Relaxed surfaces of W23Sn3Bi3 (P4/nmm)

Miller indices refer to the conventional cell with roughly a = 3.2 Å, c = 109.1 Å. A slab's termination, or an adsorbate's site, needn't be the most stable one. Unless it was free, the lattice is the bulk crystal's, which may come from another functional.

A (001) slab (6 Bi, 6 Sn and 46 W atoms), relaxed in r2SCAN+rVV10 with the first 54 atoms held:
58
Lattice="3.1653 0 0 0 3.1653 0 0 0 120.4703" pbc="T T F"
Bi 2.374 2.374 13.613
Sn 2.374 2.374 16.683
Bi 2.374 2.374 19.956
Sn 2.374 2.374 22.973
W 0.791 0.791 24.797
W 2.374 2.374 26.276
W 0.791 0.791 27.889
W 2.374 2.374 29.433
W 0.791 0.791 31.027
W 2.374 2.374 32.599
W 0.791 0.791 34.183
W 2.374 2.374 35.76
W 0.791 0.791 37.338
W 2.374 2.374 38.919
W 0.791 0.791 40.495
W 2.374 2.374 42.077
W 0.791 0.791 43.652
W 2.374 2.374 45.235
W 0.791 0.791 46.811
W 2.374 2.374 48.392
W 0.791 0.791 49.969
W 2.374 2.374 51.55
W 0.791 0.791 53.129
W 2.374 2.374 54.708
W 0.791 0.791 56.287
W 2.374 2.374 57.866
W 0.791 0.791 59.446
W 2.374 2.374 61.024
W 0.791 0.791 62.604
W 2.374 2.374 64.183
W 0.791 0.791 65.763
W 2.374 2.374 67.342
W 0.791 0.791 68.921
W 2.374 2.374 70.501
W 0.791 0.791 72.078
W 2.374 2.374 73.659
W 0.791 0.791 75.236
W 2.374 2.374 76.818
W 0.791 0.791 78.394
W 2.374 2.374 79.975
W 0.791 0.791 81.551
W 2.374 2.374 83.133
W 0.791 0.791 84.71
W 2.374 2.374 86.288
W 0.791 0.791 87.871
W 2.374 2.374 89.443
W 0.791 0.791 91.038
W 2.374 2.374 92.581
W 0.791 0.791 94.195
W 2.374 2.374 95.673
Sn 0.791 0.791 97.498
Bi 0.791 0.791 100.514
Sn 0.791 0.791 103.788
Bi 0.791 0.791 106.857
Bi 2.374 2.374 7.377
Sn 2.374 2.374 10.387
Sn 0.791 0.791 110.083
Bi 0.791 0.791 113.093
